Relaxed crystal structures

K2ZrO3 (C2/m), relaxed in r2SCAN:
{"group": "C2/m", "cell": {"a": 5.882, "b": 10.165, "c": 6.522, "beta": 107.99}, "sites": [["Zr", "4g", 0, 0.1672, 0], ["K", "2b", 0, 0.5, 0], ["K", "2c", 0, 0, 0.5], ["K", "4h", 0, 0.6549, 0.5], ["O", "4i", 0.1688, 0, 0.187], ["O", "8j", 0.2638, 0.3015, 0.1893]]}

Li2ZrO3 (C2/m), relaxed in r2SCAN:
{"group": "C2/m", "cell": {"a": 5.423, "b": 9.306, "c": 5.237, "beta": 110.76}, "sites": [["Zr", "4g", 0, 0.1681, 0], ["Li", "2b", 0, 0.5, 0], ["Li", "2c", 0, 0, 0.5], ["Li", "4h", 0, 0.6525, 0.5], ["O", "4i", 0.228, 0, 0.2413], ["O", "8j", 0.2547, 0.3254, 0.2323]]}

Li2ZrO3 (Fddd), relaxed in r2SCAN:
{"group": "Fddd", "origin": 2, "cell": {"a": 6.007, "b": 9.038, "c": 18.438}, "sites": [["Zr", "16g", 0.125, 0.125, 0.7096], ["Li", "16g", 0.125, 0.125, 0.0482], ["Li", "16g", 0.125, 0.125, 0.8849], ["O", "16e", 0.8621, 0.125, 0.125], ["O", "32h", 0.624, 0.3573, 0.0369]]}

Li2ZrO3 (Fddd), relaxed in PBE0:
{"group": "Fddd", "origin": 2, "cell": {"a": 5.98, "b": 9.12, "c": 18.355}, "sites": [["Zr", "16g", 0.125, 0.125, 0.7099], ["Li", "16g", 0.125, 0.125, 0.0484], ["Li", "16g", 0.125, 0.125, 0.8862], ["O", "16e", 0.8616, 0.125, 0.125], ["O", "32h", 0.6229, 0.3545, 0.0364]]}

Na4Zr3O8 (P4132), relaxed in r2SCAN:
{"group": "P4_132", "cell": {"a": 9.294}, "sites": [["Zr", "12d", 0.125, 0.8738, 0.1238], ["Na", "4b", 0.875, 0.875, 0.875], ["Na", "12d", 0.125, 0.1345, 0.3845], ["O", "8c", 0.1137, 0.1137, 0.1137], ["O", "24e", 0.1321, 0.9029, 0.9045]]}

Na2ZrO3 (Fddd), relaxed in r2SCAN:
{"group": "Fddd", "origin": 2, "cell": {"a": 6.577, "b": 9.267, "c": 19.355}, "sites": [["Zr", "16g", 0.125, 0.125, 0.7094], ["Na", "16g", 0.125, 0.125, 0.0472], ["Na", "16g", 0.125, 0.125, 0.88], ["O", "16e", 0.8333, 0.125, 0.125], ["O", "32h", 0.6391, 0.3535, 0.0328]]}

Li2ZrO3 (Cmmm), relaxed in r2SCAN:
{"group": "Cmmm", "cell": {"a": 4.207, "b": 9.502, "c": 3.225}, "sites": [["Li", "4i", 0, 0.1566, 0], ["Zr", "2c", 0.5, 0, 0.5], ["O", "2d", 0, 0, 0.5], ["O", "4i", 0, 0.358, 0]]}

Li2ZrO3 (C2/c), relaxed in r2SCAN:
{"group": "C2/c", "cell": {"a": 5.381, "b": 9.377, "c": 9.969, "beta": 100.73}, "sites": [["Li", "8f", 0.2293, 0.0759, -0.0017], ["Li", "4d", 0.25, 0.25, 0.5], ["Li", "4e", 0, 0.0861, 0.25], ["Zr", "4e", 0, 0.4171, 0.25], ["Zr", "4e", 0, 0.7487, 0.25], ["O", "8f", 0.1357, 0.2602, 0.1332], ["O", "8f", 0.1119, 0.5834, 0.1341], ["O", "8f", 0.1344, 0.9072, 0.1297]]}
